Relaxed point defects in Cd5Mg2Zn2S9 (C2)

Each is one defect in a periodic cell, named by the atoms that it adds and removes. Nearby atoms may have rearranged, and its site needn't be the most stable one. Unless it was free, the lattice is the bulk crystal's, which may come from another functional.

One S vacancy (Cd15Mg6S26Zn6, charge -2), relaxed in r2SCAN+rVV10:
53
Lattice="-6.3454 8.5618 -0.0172 -6.3454 -8.5618 -0.0172 -3.7764 0 11.4493" pbc="T T T"
Cd -0.075 -0.017 0.032
Cd -6.089 2.118 0.4
S -4.461 -4.304 0.678
S -10.818 -1.521 0.655
Cd -2.536 2.479 0.927
Cd -8.859 -0.013 1.241
Cd -8.79 5.683 1.303
S -6.92 4.171 2.039
S -6.811 -7.19 2.124
S -6.948 -1.485 2.058
Mg -5.195 0.21 2.365
Mg -11.361 2.893 2.574
Mg -5.045 5.618 2.555
S -9.413 -4.32 2.993
S -3.188 -1.145 3.1
S -9.406 1.57 3.185
Zn -7.668 -2.951 3.734
Zn -7.607 8.555 3.806
Zn -7.569 2.872 3.857
S -12.149 -1.43 4.327
S -5.786 -4.199 4.371
S -5.754 1.487 4.404
Cd -10.07 -5.666 5.032
Cd -3.784 -2.744 5.005
Cd -10.141 -0.01 5.026
S -8.256 -1.619 5.631
S -8.241 -7.321 5.719
S -8.306 4.153 5.706
Cd -6.377 -5.698 6.34
Cd -6.392 -0.022 6.376
Cd -6.373 5.678 6.352
S -10.635 -4.176 7.034
S -10.717 1.472 7.005
S -4.354 -1.414 7.095
Zn -8.864 -2.713 7.64
Zn -2.547 -0.016 7.627
Zn -8.933 2.888 7.631
S -7.043 -4.097 8.19
S -13.379 -1.303 8.208
S -7.075 1.599 8.2
Mg -11.37 -0.014 8.842
Mg -5.101 2.893 8.83
Mg -11.364 5.634 8.917
S -9.608 -7.193 9.364
S -9.323 -1.223 9.389
S -9.602 4.05 9.542
Cd -7.678 -5.688 10.073
Cd -7.686 5.604 10.089
S -11.918 -4.199 10.673
S -5.76 -1.486 10.729
Cd -7.431 0.633 10.676
S -12.122 1.377 10.654
Cd -10.035 -2.668 11.338

One S vacancy (Cd15Mg6S26Zn6, charge -1, atomic moments summing to 0.5 μB), relaxed in r2SCAN+rVV10:
53
Lattice="-6.3454 8.5618 -0.0172 -6.3454 -8.5618 -0.0172 -3.7764 0 11.4493" pbc="T T T"
Cd -0.043 0.002 0.007
Cd -5.981 2.364 0.203
S -10.815 -1.512 0.645
S -4.446 -4.338 0.673
Cd -2.73 2.513 1.021
Cd -8.878 -0.005 1.271
Cd -8.782 5.655 1.274
S -6.938 -1.47 2.024
S -6.882 4.137 1.991
S -6.94 -7.166 2.053
Mg -5.138 0.113 2.452
Mg -5.085 -5.695 2.57
Mg -5.052 5.645 2.556
S -9.42 -4.275 3.021
S -3.155 -1.214 3.117
S -9.451 1.574 3.189
Zn -7.644 -2.912 3.75
Zn -1.267 0.006 3.813
Zn -7.596 2.861 3.825
S -12.152 -1.402 4.312
S -5.798 -4.211 4.362
S -5.765 1.486 4.374
Cd -10.079 -5.66 5.041
Cd -3.79 -2.792 5.036
Cd -10.142 -0.004 5.053
S -8.241 -7.308 5.703
S -8.253 -1.609 5.653
S -8.273 4.137 5.7
Cd -6.367 -5.701 6.344
Cd -6.363 5.697 6.335
Cd -6.387 -0.014 6.384
S -10.639 -4.171 7.041
S -10.692 1.489 7.032
S -4.339 -1.394 7.09
Zn -8.835 -2.755 7.641
Zn -2.525 -0.002 7.613
Zn -8.889 2.886 7.631
S -7.015 -4.113 8.213
S -13.357 -1.286 8.202
S -7.057 1.574 8.261
Mg -11.358 -0.007 8.85
Mg -5.063 2.88 8.823
Mg -11.391 5.703 8.923
S -9.551 -7.18 9.359
S -9.363 -1.291 9.42
S -9.589 4.114 9.514
Cd -7.594 -5.723 10.094
Cd -7.645 5.641 10.075
Cd -7.63 0.515 10.624
S -11.981 -4.309 10.713
S -12.002 1.376 10.721
S -5.795 -1.405 10.751
Cd -10.079 -2.777 11.355

One interstitial S atom (Cd15Mg6S28Zn6, charge -2), loosely relaxed in r2SCAN+rVV10:
55
Lattice="-6.3454 8.5618 -0.0172 -6.3454 -8.5618 -0.0172 -3.7764 0 11.4493" pbc="T T T"
Cd -6.346 -8.286 -0.011
S -6.357 -5.702 -0.009
Cd -6.343 2.841 -0.018
S -10.897 -1.359 0.735
S -4.406 1.365 0.699
S -4.011 -3.984 0.773
Cd -8.708 -5.693 1.23
Cd -8.819 -0.038 1.303
Cd -8.477 5.982 1.393
S -6.898 -1.508 2.049
S -6.789 4.208 2.089
Mg -5.183 -5.678 2.232
S -7.013 -7.391 2.39
Mg -11.324 -2.84 2.588
Mg -5.027 -0.029 2.587
S -9.512 1.616 3.117
S -9.391 -4.153 3.196
S -3.102 -1.305 3.359
Zn -7.633 2.817 3.791
Zn -7.565 -2.862 3.853
Zn -13.905 -0.169 4.042
S -5.83 -4.355 4.266
S -5.801 1.465 4.361
S -12.065 -1.519 4.481
Cd -10.127 0.037 5.007
Cd -10.179 5.513 4.991
Cd -10.11 -5.722 5.06
S -8.237 -7.286 5.704
S -8.234 -1.559 5.702
S -8.233 4.045 5.708
Cd -6.359 -5.726 6.342
Cd -6.346 0.038 6.399
Cd -6.287 5.508 6.438
S -4.403 -1.506 6.94
S -10.664 1.467 7.045
S -10.629 -4.357 7.143
Zn -2.562 -0.155 7.376
Zn -8.894 -2.862 7.555
Zn -8.833 2.817 7.623
S -13.366 -1.296 8.053
S -7.068 -4.154 8.207
S -6.951 1.616 8.291
Mg -5.142 -2.837 8.826
Mg -11.436 -0.025 8.822
S -9.444 -7.38 9.037
Mg -11.282 -5.675 9.18
S -9.679 4.21 9.322
S -9.565 -1.506 9.356
Cd -7.998 5.992 10.014
Cd -7.645 -0.037 10.106
Cd -7.754 -5.689 10.179
S -12.464 -3.979 10.614
S -5.565 -1.355 10.68
S -12.056 1.366 10.713
Cd -10.131 -3.011 11.423

One interstitial S atom (Cd15Mg6S28Zn6, charge -1, atomic moments summing to 0.7 μB), loosely relaxed in r2SCAN+rVV10:
55
Lattice="-6.3454 8.5618 -0.0172 -6.3454 -8.5618 -0.0172 -3.7764 0 11.4493" pbc="T T T"
S -6.44 -6.383 0.352
S -4.265 -4.081 0.662
S -10.819 -1.486 0.701
S -4.416 1.367 0.677
Cd -8.828 -5.662 1.285
Cd -8.867 0.012 1.3
Cd -8.667 5.831 1.33
S -6.882 4.201 2.049
S -6.928 -1.429 2.053
Mg -5.146 -5.648 2.377
Mg -11.417 -2.854 2.587
Mg -5.048 0.023 2.591
S -7.182 -6.903 2.884
S -9.509 1.628 3.141
S -9.452 -4.067 3.223
S -3.115 -1.308 3.257
Zn -7.591 -2.81 3.841
Zn -7.623 2.826 3.805
Zn -7.61 8.351 4.002
S -5.77 -4.175 4.304
S -12.094 -1.463 4.435
S -5.775 1.51 4.368
Cd -10.129 0.044 5.025
Cd -10.066 -5.695 5.072
Cd -10.114 5.63 5.057
S -8.25 -7.33 5.734
S -8.235 -1.526 5.708
S -8.215 4.082 5.701
Cd -6.374 -5.703 6.237
Cd -6.334 0.043 6.366
Cd -6.272 5.554 6.394
S -4.37 -1.44 7.015
S -10.681 1.518 7.016
S -10.623 -4.302 7.129
Zn -8.843 8.401 7.415
Zn -8.863 -2.839 7.558
Zn -8.833 2.829 7.588
S -13.331 -1.313 8.107
S -7.058 -4.178 8.165
S -6.948 1.628 8.253
Mg -5.108 -2.923 8.781
Mg -11.417 0.031 8.793
S -9.404 -7.238 8.996
Mg -11.296 -5.711 9.081
S -9.546 -1.438 9.323
S -9.583 4.206 9.338
Cd -7.761 5.813 10.029
Cd -7.616 0.006 10.073
Cd -7.73 -5.693 10.152
S -5.668 -1.505 10.645
S -12.172 -4.097 10.686
S -12.065 1.377 10.703
Cd -10.002 8.438 11.048
Cd -10.122 -2.819 11.42
Cd -10.127 2.832 11.416

One interstitial Mg atom (Cd15Mg7S27Zn6, charge +2), loosely relaxed in r2SCAN+rVV10:
55
Lattice="-6.3454 8.5618 -0.0172 -6.3454 -8.5618 -0.0172 -3.7764 0 11.4493" pbc="T T T"
S -10.852 -1.57 0.628
S -4.383 -4.397 0.717
S -4.382 1.294 0.689
Mg -8.813 2.827 1.234
Cd -8.845 -5.715 1.348
Cd -2.53 -2.613 1.354
Cd -8.867 -0.288 1.35
S -6.992 4.184 1.987
S -6.949 -7.221 2.06
S -6.862 -1.552 2.072
Mg -5.087 0.02 2.611
Mg -5.084 5.693 2.59
Mg -5.209 -5.713 2.682
S -9.472 -4.133 3.205
S -9.441 1.559 3.174
S -3.135 -1.243 3.298
Zn -7.62 -8.544 3.865
Zn -7.632 -2.88 3.863
Zn -7.546 2.851 3.983
S -12.162 -1.377 4.323
S -5.808 -4.203 4.416
S -5.766 1.498 4.388
Cd -10.097 -5.692 5.106
Cd -10.138 5.705 5.11
Cd -10.179 -0.078 5.164
S -8.233 -7.285 5.72
S -8.23 -1.562 5.694
S -8.23 4.164 5.717
Cd -12.683 -2.823 6.347
Cd -6.377 -5.709 6.361
Cd -6.341 -0.002 6.351
S -10.686 1.509 7.048
S -10.678 -4.193 7.053
S -4.335 -1.355 7.065
Zn -8.846 2.845 7.541
Zn -8.88 -2.824 7.559
Zn -2.521 -0.014 7.573
S -7.017 -4.078 8.191
S -13.341 -1.228 8.206
S -7.021 1.59 8.191
Mg -5.032 -2.838 8.828
Mg -11.378 0.033 8.84
Mg -5.058 2.865 8.823
S -9.58 -7.219 9.336
S -9.497 4.266 9.281
S -9.534 -1.458 9.364
Cd -7.723 -5.703 9.912
Cd -7.578 -0.009 10.044
Cd -7.543 5.688 10.047
S -11.991 -4.38 10.75
S -5.649 -1.484 10.718
S -12.032 1.416 10.836
Cd -9.836 2.864 11.276
Cd -10.117 -8.526 11.43
Cd -10.149 -2.819 11.387

One interstitial Cd atom (Cd16Mg6S27Zn6, charge +2), relaxed in r2SCAN+rVV10:
55
Lattice="-6.3454 8.5618 -0.0172 -6.3454 -8.5618 -0.0172 -3.7764 0 11.4493" pbc="T T T"
Cd -6.352 -8.526 -0.017
S -10.843 -1.548 0.622
S -4.487 -4.337 0.696
S -4.382 1.294 0.695
Cd -8.806 2.846 1.188
Cd -8.842 -5.715 1.348
Cd -2.534 -2.616 1.363
Cd -8.865 -0.264 1.355
S -6.92 4.237 2.046
S -6.948 -7.221 2.061
S -6.868 -1.537 2.078
Mg -11.366 -2.825 2.587
Mg -5.083 0.021 2.616
Mg -5.204 -5.711 2.676
S -9.441 -4.132 3.212
S -9.463 1.534 3.244
S -3.134 -1.242 3.304
Zn -7.618 -8.541 3.865
Zn -7.604 -2.881 3.869
Zn -7.54 2.848 3.998
S -12.162 -1.372 4.335
S -5.79 -4.205 4.418
S -5.762 1.493 4.394
Cd -10.096 -5.693 5.102
Cd -10.133 5.709 5.117
Cd -10.176 -0.113 5.201
S -8.233 -7.285 5.721
S -8.213 -1.577 5.704
S -8.236 4.161 5.726
Cd -6.377 -5.71 6.353
Cd -6.34 0.001 6.357
Cd -6.342 5.722 6.357
S -10.681 1.52 7.033
S -10.679 -4.201 7.051
S -4.34 -1.357 7.071
Zn -8.844 2.846 7.549
Zn -8.868 -2.851 7.555
Zn -2.526 -0.015 7.57
S -7.009 -4.093 8.196
S -13.354 -1.244 8.191
S -7.023 1.589 8.197
Mg -5.036 -2.84 8.832
Mg -11.366 -0.006 8.765
Mg -5.061 2.865 8.823
S -9.589 -7.226 9.335
S -9.519 -1.459 9.336
S -9.51 4.259 9.292
Cd -7.736 -5.71 9.911
Cd -7.563 5.691 10.045
Cd -7.578 -0.009 10.051
S -12.014 -4.38 10.743
S -5.655 -1.492 10.725
S -12.013 1.34 10.746
Cd -9.839 2.856 11.286
Cd -10.228 -2.756 11.359

One interstitial Cd atom (Cd16Mg6S27Zn6, charge +1, atomic moments summing to 0.6 μB), loosely relaxed in r2SCAN+rVV10:
55
Lattice="-6.3454 8.5618 -0.0172 -6.3454 -8.5618 -0.0172 -3.7764 0 11.4493" pbc="T T T"
Cd -6.35 -8.522 -0.016
S -10.825 -1.519 0.635
S -4.586 -4.268 0.704
S -4.397 1.319 0.689
Cd -8.787 2.874 1.118
Cd -8.841 -5.708 1.333
Cd -8.86 -0.163 1.318
Cd -2.52 -2.7 1.373
S -6.944 -7.209 2.067
S -6.909 -1.49 2.099
S -6.841 4.3 2.141
Mg -11.316 -2.784 2.618
Mg -5.084 0.026 2.603
Mg -5.19 -5.683 2.658
S -9.41 -4.134 3.22
S -3.129 -1.241 3.285
S -9.474 1.568 3.258
Zn -7.616 -8.543 3.865
Zn -7.582 -2.873 3.869
Zn -7.55 2.871 3.959
S -5.781 -4.206 4.434
S -12.149 -1.349 4.362
S -5.776 1.492 4.392
Cd -10.105 -5.7 5.089
Cd -10.123 5.721 5.114
Cd -10.135 -0.077 5.157
S -8.24 -7.286 5.724
S -8.215 -1.594 5.713
S -8.25 4.144 5.729
Cd -6.351 5.693 6.331
Cd -6.37 -5.72 6.366
Cd -6.35 -0.004 6.354
S -10.683 -4.215 7.045
S -10.672 1.511 7.022
S -4.35 -1.362 7.086
Zn -8.857 -2.881 7.554
Zn -2.533 -0.012 7.581
Zn -8.852 2.842 7.564
S -7.012 -4.124 8.217
S -13.379 -1.287 8.158
S -7.02 1.584 8.205
Mg -11.349 -0.095 8.676
Mg -5.055 2.862 8.834
Mg -5.048 -2.853 8.855
S -9.563 -7.205 9.345
S -9.497 -1.496 9.32
S -9.524 4.243 9.312
Cd -7.659 -5.738 10.003
Cd -7.59 -0.015 10.067
Cd -7.601 5.703 10.056
S -11.967 1.195 10.623
S -12.051 -4.367 10.725
S -5.659 -1.492 10.747
Cd -9.951 2.842 11.324
Cd -10.266 -2.731 11.377

One interstitial Zn atom (Cd15Mg6S27Zn7, charge +2), relaxed in r2SCAN+rVV10:
55
Lattice="-6.3454 8.5618 -0.0172 -6.3454 -8.5618 -0.0172 -3.7764 0 11.4493" pbc="T T T"
Cd -6.338 -8.514 -0.009
S -10.857 -1.565 0.645
S -4.36 -4.407 0.736
S -4.4 1.317 0.696
Zn -8.838 2.835 1.263
Cd -8.851 -5.711 1.358
Cd -2.535 -2.609 1.353
Cd -8.877 -0.277 1.385
S -7.036 4.177 1.996
S -6.949 -7.209 2.069
S -6.861 -1.543 2.086
Mg -5.086 0.036 2.618
Mg -5.103 5.69 2.597
Mg -5.199 -5.704 2.684
S -9.486 -4.129 3.213
S -9.436 1.587 3.17
S -3.139 -1.237 3.299
Zn -7.626 -8.536 3.869
Zn -7.646 -2.876 3.867
Zn -7.555 2.856 3.997
S -12.168 -1.371 4.331
S -5.819 -4.195 4.421
S -5.77 1.508 4.398
Cd -10.103 -5.682 5.121
Cd -3.803 -2.847 5.127
Cd -10.196 -0.076 5.196
S -8.235 -7.276 5.727
S -8.233 -1.548 5.7
S -8.235 4.182 5.725
Cd -6.385 -5.693 6.372
Cd -12.691 -2.806 6.365
Cd -6.336 0.005 6.363
S -10.68 -4.175 7.065
S -4.327 -1.346 7.074
S -10.689 1.529 7.069
Zn -8.884 -2.802 7.572
Zn -2.516 0.002 7.589
Zn -8.844 2.87 7.554
S -7.022 -4.063 8.203
S -13.336 -1.21 8.232
S -7.023 1.603 8.199
Mg -5.03 -2.83 8.839
Mg -5.059 2.877 8.832
Mg -11.378 0.059 8.873
S -9.58 -7.204 9.348
S -9.5 4.272 9.308
S -9.533 -1.438 9.385
Cd -7.723 -5.688 9.927
Cd -13.886 -2.869 10.049
Cd -7.574 0.013 10.061
S -5.649 -1.469 10.726
S -11.981 -4.372 10.765
S -12.063 1.441 10.891
Cd -9.877 2.878 11.307
Cd -10.153 -2.802 11.404

S in place of one Mg atom (Cd15Mg5S28Zn6, charge +2), loosely relaxed in r2SCAN+rVV10:
54
Lattice="-6.3454 8.5618 -0.0172 -6.3454 -8.5618 -0.0172 -3.7764 0 11.4493" pbc="T T T"
S -10.818 -1.503 0.639
S -4.45 -4.335 0.675
S -4.57 1.244 0.997
Cd -8.959 0.047 1.27
Cd -8.884 5.722 1.3
Cd -8.736 -5.648 1.43
S -7.045 -1.454 2
S -6.915 4.272 2.049
S -6.898 -7.19 2.052
Mg -5.067 -5.674 2.586
Mg -11.411 -2.794 2.57
S -5.095 0.127 2.638
S -9.433 -4.066 3.218
S -9.463 1.575 3.198
S -2.95 -1.286 3.276
Zn -7.718 2.936 3.742
Zn -7.559 -2.813 3.876
Zn -13.85 0.052 3.854
S -5.733 1.477 4.216
S -5.761 -4.179 4.36
S -12.097 -1.353 4.371
Cd -9.953 -5.629 5.111
Cd -10.114 0.027 5.095
Cd -10.067 5.678 5.098
S -8.196 -7.28 5.722
S -8.241 -1.562 5.712
S -8.172 4.073 5.705
Cd -6.339 -5.653 6.345
Cd -6.349 5.729 6.337
Cd -6.329 -0.077 6.369
S -10.705 -4.233 7.046
S -10.7 1.51 7.037
S -4.292 -1.367 7.054
Zn -8.847 -8.545 7.59
Zn -8.88 -2.869 7.567
Zn -8.884 2.822 7.567
S -7.01 -4.082 8.209
S -13.37 -1.281 8.186
S -7.027 1.546 8.206
Mg -11.419 0.019 8.796
Mg -11.357 5.71 8.828
Mg -5.047 2.836 8.852
S -9.521 -7.167 9.344
S -9.6 -1.503 9.354
S -9.505 4.198 9.365
Cd -7.592 -0.175 9.963
Cd -7.614 -5.68 10.066
Cd -7.608 5.716 10.081
S -12.03 1.363 10.708
S -12.083 -4.414 10.755
S -5.643 -1.48 10.761
Cd -10.09 -8.504 11.403
Cd -10.153 -2.891 11.407
Cd -10.286 2.968 11.411

S in place of one Mg atom (Cd15Mg5S28Zn6, charge -2), loosely relaxed in r2SCAN+rVV10:
54
Lattice="-6.3454 8.5618 -0.0172 -6.3454 -8.5618 -0.0172 -3.7764 0 11.4493" pbc="T T T"
Cd -6.415 -2.791 0.027
S -4.475 -4.338 0.627
S -10.796 -1.575 0.629
S -4.541 1.187 0.776
Cd -2.635 2.683 1.234
Cd -2.608 -2.743 1.297
Cd -8.791 -0.118 1.278
S -7.031 4.261 1.873
S -6.951 -7.225 2.026
S -6.857 -1.435 2.055
Mg -5.163 -5.676 2.514
Mg -5.099 5.586 2.539
S -9.441 -4.219 3.124
S -3.09 -1.202 3.148
S -9.576 1.547 3.075
Zn -7.95 3.069 3.634
Zn -7.634 -2.839 3.674
Zn -7.554 8.432 3.807
S -5.042 0.818 4.109
S -5.812 -4.196 4.324
S -12.049 -1.464 4.32
S -6.314 2.334 4.947
Cd -9.866 -5.869 4.996
Cd -3.901 -2.617 4.989
Cd -10.064 -0.017 5.018
S -8.197 -1.61 5.647
S -8.483 4.28 5.699
S -7.983 -7.4 5.759
Cd -6.323 5.515 6.24
Cd -6.278 -0.058 6.256
Cd -12.562 2.879 6.304
S -10.555 -4.29 6.975
S -10.602 1.438 7.023
S -4.288 -1.378 7.162
Zn -8.801 2.848 7.526
Zn -8.833 -2.851 7.55
Zn -15.107 -0.081 7.571
S -13.282 -1.42 8.148
S -6.973 -4.141 8.187
S -6.997 1.53 8.197
Mg -11.367 -0.059 8.785
Mg -5.003 2.806 8.766
Mg -11.35 5.669 8.862
S -9.484 -7.232 9.336
S -9.514 -1.518 9.34
S -9.524 4.154 9.354
Cd -7.596 -5.716 10.078
Cd -7.664 0.071 10.139
Cd -7.573 5.602 10.077
S -11.97 -4.44 10.691
S -5.69 -1.467 10.685
S -12.046 1.298 10.67
Cd -10.058 2.72 11.411
Cd -10.111 8.538 11.419

S in place of one Mg atom (Cd15Mg5S28Zn6, charge +1, atomic moments summing to 0.7 μB), relaxed in r2SCAN+rVV10:
54
Lattice="-6.3454 8.5618 -0.0172 -6.3454 -8.5618 -0.0172 -3.7764 0 11.4493" pbc="T T T"
S -10.83 -1.508 0.646
S -4.448 -4.382 0.662
S -4.501 1.511 0.908
Cd -2.574 -2.834 1.316
Cd -8.867 -0.069 1.315
Cd -8.694 -5.621 1.429
S -7.034 -1.61 2.013
S -6.945 4.28 2.022
S -6.894 -7.21 2.076
Mg -11.426 -2.822 2.568
S -5.154 0.464 2.591
Mg -11.399 2.857 2.572
S -9.462 -4.096 3.244
S -9.44 1.551 3.18
S -2.988 -1.348 3.262
Zn -7.727 2.957 3.739
Zn -13.909 -0.038 3.831
Zn -7.572 -2.868 3.859
S -5.731 1.66 4.242
S -5.766 -4.235 4.379
S -12.078 -1.357 4.371
Cd -10.088 0.018 5.086
Cd -10.091 5.686 5.067
Cd -9.928 -5.632 5.154
S -8.189 -7.317 5.718
S -8.214 -1.574 5.711
S -8.195 4.087 5.711
Cd -6.325 -0.043 6.321
Cd -6.346 5.718 6.326
Cd -6.331 -5.7 6.353
S -4.311 -1.355 7.042
S -10.679 -4.204 7.072
S -10.683 1.478 7.053
Zn -8.853 -2.837 7.596
Zn -15.189 -0.002 7.57
Zn -8.884 2.832 7.564
S -7.012 -4.115 8.212
S -13.367 -1.3 8.193
S -7.021 1.555 8.19
Mg -5.041 -2.832 8.833
Mg -11.414 -0.004 8.819
Mg -5.037 2.834 8.84
S -9.529 -7.19 9.344
S -9.534 4.219 9.339
S -9.572 -1.489 9.385
Cd -7.614 -0.088 10.027
Cd -7.603 -5.726 10.073
Cd -7.617 5.699 10.1
S -12.073 -4.419 10.723
S -5.677 -1.465 10.746
S -12.033 1.321 10.737
Cd -10.111 -8.516 11.422
Cd -10.151 -2.911 11.424
Cd -10.278 2.954 11.39

S in place of one Mg atom (Cd15Mg5S28Zn6, charge +3, atomic moments summing to 0.7 μB), loosely relaxed in r2SCAN+rVV10:
54
Lattice="-6.3454 8.5618 -0.0172 -6.3454 -8.5618 -0.0172 -3.7764 0 11.4493" pbc="T T T"
Cd -6.414 2.937 -0.002
S -4.429 -4.434 0.654
S -10.662 -1.492 0.707
S -4.4 1.152 0.792
Cd -8.833 5.592 1.14
Cd -8.857 0.129 1.291
Cd -8.729 -5.651 1.416
S -6.915 -7.233 2.009
S -6.498 -1.264 1.971
S -6.93 4.238 2.084
S -4.964 -0.027 2.423
Mg -11.42 2.809 2.548
Mg -11.45 -2.787 2.576
S -3.272 -1.191 3.013
S -9.499 -4.109 3.227
S -9.464 1.546 3.23
Zn -7.715 2.909 3.845
Zn -7.578 -8.411 3.858
Zn -7.737 -3.097 4.232
S -5.809 -4.244 4.325
S -12.279 -1.373 4.346
S -5.911 1.632 4.567
Cd -3.88 -2.859 5.123
Cd -10.244 -0.026 5.064
Cd -10.141 -5.658 5.15
S -8.295 -7.272 5.701
S -8.311 -1.544 5.746
S -8.292 4.175 5.704
Cd -6.371 -5.734 6.351
Cd -6.398 -0.041 6.431
Cd -6.398 5.726 6.383
S -4.338 -1.352 7.043
S -10.697 1.497 7.015
S -10.733 -4.191 7.088
Zn -8.891 -2.881 7.593
Zn -2.524 0.007 7.603
Zn -8.906 2.854 7.561
S -7.015 -4.113 8.183
S -13.381 -1.247 8.202
S -7.045 1.613 8.239
Mg -11.397 0.012 8.781
Mg -11.344 5.662 8.794
Mg -11.396 -5.699 8.872
S -9.537 -7.183 9.345
S -9.541 -1.459 9.324
S -9.48 4.202 9.395
Cd -7.512 -0.159 9.946
Cd -7.575 -5.757 10.016
Cd -7.59 5.737 10.087
S -5.573 -1.509 10.72
S -11.951 1.358 10.705
S -12.041 -4.349 10.795
Cd -10.003 -2.952 11.253
Cd -16.338 -0.016 11.378

S in place of one Mg atom (Cd15Mg5S28Zn6, charge -1, atomic moments summing to 0.7 μB), loosely relaxed in r2SCAN+rVV10:
54
Lattice="-6.3454 8.5618 -0.0172 -6.3454 -8.5618 -0.0172 -3.7764 0 11.4493" pbc="T T T"
Cd -6.327 2.76 0.003
Cd -6.388 -2.796 0.052
S -4.454 -4.359 0.631
S -10.813 -1.525 0.632
S -4.449 1.298 0.707
Cd -2.535 2.794 1.222
Cd -8.788 -0.124 1.31
Cd -8.858 5.686 1.289
S -6.931 -7.196 2.03
S -6.821 -1.41 2.054
S -6.948 4.169 2.053
Mg -5.096 -5.697 2.534
Mg -5.087 5.666 2.548
S -9.411 -4.119 3.079
S -3.028 -1.273 3.128
S -9.508 1.536 3.14
S -4.852 0.928 3.432
Zn -7.567 -2.82 3.67
Zn -7.834 2.95 3.832
Zn -7.559 8.483 3.797
S -5.791 -4.217 4.329
S -12.081 -1.42 4.339
Cd -9.877 -5.75 4.92
S -6.07 1.843 4.89
Cd -3.825 -2.726 4.969
Cd -10.09 -0.021 5.049
S -8.111 -7.356 5.713
S -8.253 -1.659 5.651
S -8.377 4.189 5.749
Cd -12.637 2.868 6.295
Cd -6.339 5.619 6.297
Cd -6.493 -0.104 6.497
S -10.628 -4.284 6.946
S -4.358 -1.344 7.038
S -10.668 1.446 7.036
Zn -8.884 -2.89 7.554
Zn -8.897 2.844 7.61
Zn -8.845 8.531 7.558
S -7.009 -4.143 8.182
S -13.364 -1.349 8.161
S -7.068 1.577 8.301
Mg -5.038 -2.861 8.814
Mg -11.406 -0.044 8.812
Mg -5.027 2.835 8.767
S -9.527 -7.213 9.324
S -9.557 -1.531 9.332
S -9.574 4.2 9.389
Cd -7.603 -5.734 10.069
Cd -7.608 5.643 10.086
Cd -7.67 -0.059 10.16
S -11.972 -4.365 10.654
S -5.668 -1.515 10.706
S -12.044 1.309 10.71
Cd -3.788 0.009 11.429

S in place of one Cd atom (Cd14Mg6S28Zn6, charge +2), relaxed in r2SCAN+rVV10:
54
Lattice="-6.3454 8.5618 -0.0172 -6.3454 -8.5618 -0.0172 -3.7764 0 11.4493" pbc="T T T"
Cd -6.35 2.803 -0.015
S -6.34 8.445 0.027
S -11.089 -1.349 0.542
S -4.438 -4.346 0.639
S -4.439 1.318 0.715
Cd -8.865 -5.742 1.319
Cd -8.83 0.128 1.346
Cd -8.9 5.603 1.511
S -7.029 -1.477 2.025
S -6.939 4.168 2.043
S -6.972 -7.307 2.108
Mg -5.095 -5.708 2.55
Mg -5.141 -0.033 2.6
Mg -5.172 5.68 2.643
S -9.48 -4.089 3.128
S -9.497 1.59 3.238
S -3.163 -1.293 3.263
Zn -7.632 -2.848 3.836
Zn -7.613 2.822 3.869
Zn -7.65 8.484 3.93
S -5.839 -4.244 4.33
S -12.136 -1.372 4.373
S -5.785 1.493 4.361
Cd -10.131 -5.673 5.036
Cd -10.12 -0.009 5.112
Cd -10.165 5.646 5.095
S -8.22 -7.231 5.682
S -8.227 -1.58 5.697
S -8.236 4.121 5.708
Cd -6.343 -0.008 6.313
Cd -6.321 5.656 6.339
Cd -6.328 -5.669 6.376
S -4.318 -1.356 7.048
S -10.626 -4.222 7.056
S -10.679 1.494 7.061
Zn -8.822 8.546 7.482
Zn -8.821 -2.848 7.56
Zn -8.855 2.831 7.552
S -13.323 -1.271 8.157
S -6.968 1.602 8.178
S -6.957 -4.061 8.269
Mg -11.356 -5.691 8.837
Mg -11.327 -0.034 8.821
Mg -11.278 5.715 8.795
S -9.491 -7.243 9.261
S -9.429 -1.479 9.376
S -9.527 4.18 9.384
Cd -7.57 5.622 9.913
Cd -7.603 -5.735 10.051
Cd -7.638 0.135 10.062
S -12.033 1.324 10.699
S -12.02 -4.333 10.757
S -5.374 -1.327 10.942
Cd -10.113 -2.808 11.428

S in place of one Cd atom (Cd14Mg6S28Zn6, charge +1, atomic moments summing to 0.7 μB), loosely relaxed in r2SCAN+rVV10:
54
Lattice="-6.3454 8.5618 -0.0172 -6.3454 -8.5618 -0.0172 -3.7764 0 11.4493" pbc="T T T"
Cd -6.346 2.794 -0.017
S -6.359 8.114 0.041
S -11.038 -1.59 0.563
S -4.441 -4.326 0.662
S -4.414 1.327 0.698
Cd -8.841 -5.707 1.332
Cd -8.908 0.074 1.315
Cd -8.889 5.615 1.491
S -7.035 -1.459 2.023
S -6.948 4.137 2.062
S -6.955 -7.123 2.159
Mg -5.099 -5.654 2.594
Mg -5.125 -0.023 2.583
Mg -5.182 5.653 2.676
S -9.476 -4.068 3.165
S -3.121 -1.25 3.237
S -9.506 1.573 3.216
Zn -7.62 -2.83 3.848
Zn -7.629 -8.506 3.862
Zn -7.619 2.784 3.866
S -12.171 -1.339 4.345
S -5.79 -4.162 4.379
S -5.767 1.485 4.366
Cd -10.116 -5.663 5.058
Cd -10.142 -0.014 5.09
Cd -10.097 5.714 5.092
S -8.23 -7.224 5.707
S -8.231 -1.551 5.703
S -8.233 4.099 5.706
Cd -6.321 -0.014 6.324
Cd -6.367 5.711 6.319
Cd -6.346 -5.66 6.355
S -10.672 -4.163 7.03
S -10.695 1.486 7.045
S -4.286 -1.333 7.064
Zn -8.844 2.787 7.548
Zn -8.835 -8.491 7.562
Zn -8.843 -2.829 7.558
S -6.982 -4.059 8.245
S -13.338 -1.246 8.168
S -6.954 1.58 8.193
Mg -11.275 5.663 8.737
Mg -11.351 -5.657 8.818
Mg -11.334 -0.023 8.828
S -9.518 -7.139 9.277
S -9.424 -1.459 9.385
S -9.518 4.138 9.353
Cd -7.579 5.622 9.908
Cd -7.63 -5.716 10.062
Cd -7.553 0.078 10.089
S -12.025 -4.316 10.741
S -12.05 1.328 10.709
S -5.423 -1.585 10.86
Cd -10.118 -2.811 11.429
